Relaxed structures: Ca3Al3Sn2VO14

In Ca3Al3Sn2VO14, every Al atom was replaced by Ga or In. Each began in the structure of Ca3Al3Sn2VO14, and the atoms and the lattice relaxed within its symmetry.

Ca3Al3Sn2VO14 (P321), unstable to distortion according to a learned potential, relaxed in r2SCAN (VASP):
{"group": "P321", "cell": {"a": 8.171, "c": 4.954}, "sites": [["Al", "3f", 0, 0.7692, 0.5], ["Ca", "3e", 0, 0.4169, 0], ["O", "2d", "1/3", "2/3", 0.856], ["O", "6g", 0.0685, 0.2065, 0.7611], ["O", "6g", 0.1312, 0.692, 0.3017], ["Sn", "2d", "1/3", "2/3", 0.469], ["V", "1a", 0, 0, 0]]}

Ca3Al3Sn2VO14 (P321), unstable to distortion according to a learned potential, relaxed in optPBE-vdW (VASP):
{"group": "P321", "cell": {"a": 8.241, "c": 5.01}, "sites": [["Al", "3f", 0, 0.7682, 0.5], ["Ca", "3e", 0, 0.4165, 0], ["O", "2d", "1/3", "2/3", 0.857], ["O", "6g", 0.0693, 0.2075, 0.7612], ["O", "6g", 0.1302, 0.6904, 0.2995], ["Sn", "2d", "1/3", "2/3", 0.4704], ["V", "1a", 0, 0, 0]]}

Ca3Ga3Sn2VO14 (P321), unstable to distortion according to a learned potential, relaxed in PBEsol (VASP):
{"group": "P321", "cell": {"a": 8.213, "c": 5.04}, "sites": [["Ca", "3e", 0, 0.418, 0], ["Ga", "3f", 0, 0.7697, 0.5], ["O", "2d", "1/3", "2/3", 0.8491], ["O", "6g", 0.0624, 0.2057, 0.7682], ["O", "6g", 0.1294, 0.683, 0.2903], ["Sn", "2d", "1/3", "2/3", 0.4682], ["V", "1a", 0, 0, 0]]}

Ca3In3Sn2VO14 (P321), unstable to distortion according to a learned potential, relaxed in PBEsol (VASP):
{"group": "P321", "cell": {"a": 8.43, "c": 5.274}, "sites": [["Ca", "3e", 0, 0.4159, 0], ["In", "3f", 0, 0.7727, 0.5], ["O", "2d", "1/3", "2/3", 0.8197], ["O", "6g", 0.0303, 0.1899, 0.7734], ["O", "6g", 0.122, 0.6578, 0.2801], ["Sn", "2d", "1/3", "2/3", 0.4533], ["V", "1a", 0, 0, 0]]}

Ca3In3Sn2VO14 (P321), unstable to distortion according to a learned potential, relaxed in optPBE-vdW (VASP):
{"group": "P321", "cell": {"a": 8.542, "c": 5.349}, "sites": [["Ca", "3e", 0, 0.4158, 0], ["In", "3f", 0, 0.7713, 0.5], ["O", "2d", "1/3", "2/3", 0.8178], ["O", "6g", 0.0339, 0.1917, 0.7745], ["O", "6g", 0.1228, 0.658, 0.2796], ["Sn", "2d", "1/3", "2/3", 0.4529], ["V", "1a", 0, 0, 0]]}

Ca3Ga3Sn2VO14 (P321), held on the lattice of Ca3Al3Sn2VO14, relaxed in r2SCAN (VASP):
{"group": "P321", "cell": {"a": 8.172, "c": 4.954}, "sites": [["Ca", "3e", 0, 0.4184, 0], ["Ga", "3f", 0, 0.77, 0.5], ["O", "2d", "1/3", "2/3", 0.8497], ["O", "6g", 0.0604, 0.2056, 0.7662], ["O", "6g", 0.1293, 0.6839, 0.2879], ["Sn", "2d", "1/3", "2/3", 0.4645], ["V", "1a", 0, 0, 0]]}

Ca3Ga3Sn2VO14 (P321), held on the lattice of Ca3Al3Sn2VO14, relaxed in PBEsol (VASP):
{"group": "P321", "cell": {"a": 8.121, "c": 4.959}, "sites": [["Ca", "3e", 0, 0.4188, 0], ["Ga", "3f", 0, 0.7707, 0.5], ["O", "2d", "1/3", "2/3", 0.8517], ["O", "6g", 0.059, 0.2061, 0.7663], ["O", "6g", 0.128, 0.6827, 0.2855], ["Sn", "2d", "1/3", "2/3", 0.4663], ["V", "1a", 0, 0, 0]]}
